Computed properties of Rb2FCl (P4/mbm)

Rb2FCl was built from Rb2FBr (P4/mbm; itself a randomly generated crystal) by replacing Br by Cl.

Structure relaxed by PBE in our DFT code. Also run on that structure: the hybrid HSE06@PBE (GPAW) and all-electron LDA+SOC (FLEUR). Relaxed separately: the machine-learned potential SevenNet-0.

Computing times, on virtual CPUs of a shared Intel Xeon (Granite Rapids) server
Method | k-points | One run
PBE (our DFT code) | 3×3×7 | 27 s on 1 CPU
LDA+SOC (FLEUR) | 3×3×7 | not given
HSE06@PBE (GPAW) | 2×2×4 | not given
SevenNet-0 | n/a | under 1 s on 1 CPU
One run is the wall time to compute the 8-atom cell from scratch, at fixed geometry with those k-points, plus any analysis of its bands, orbitals and charges, which differs between methods.

A machine-learned potential finds that this structure, once disturbed, distorts and gains at least 41 meV per atom.

data_Rb2FCl
_symmetry_space_group_name_H-M 'P4/mbm'
_symmetry_Int_Tables_number 127
_cell_length_a 7.786
_cell_length_b 7.786
_cell_length_c 3.827
_cell_angle_alpha 90
_cell_angle_beta 90
_cell_angle_gamma 90
loop_
_atom_site_label
_atom_site_fract_x
_atom_site_fract_y
_atom_site_fract_z
F1 0 0.5 0
Cl1 0 0 0
Rb1 0.1799 0.3201 0.5

Rb has 4 Cl at 3.44 and 2 F at 2.75 Å.

Property | Method and value
Band gap (eV) | PBE gives 4.39, HSE06@PBE gives 5.68, LDA+SOC gives 3.95
Formation energy (eV/atom) | PBE gives −2.228, SevenNet-0 gives −2.237
Volume per atom (Å³) | PBE gives 29.00, SevenNet-0 gives 28.95
Bulk modulus (GPa) | PBE gives 14, SevenNet-0 gives 15
Harmonic-mean electron mass (m_e) | PBE gives 0.445
Mean electronic permittivity | PBE gives 2.30
Shear modulus (GPa) | PBE gives 7, SevenNet-0 gives 5

In PBE the gap is direct; the valence edge is mainly Cl p; the conduction edge is mainly Rb s.

At 0 K, PBE finds it unstable, with imaginary vibration at the zone centre (down to 28i cm⁻¹).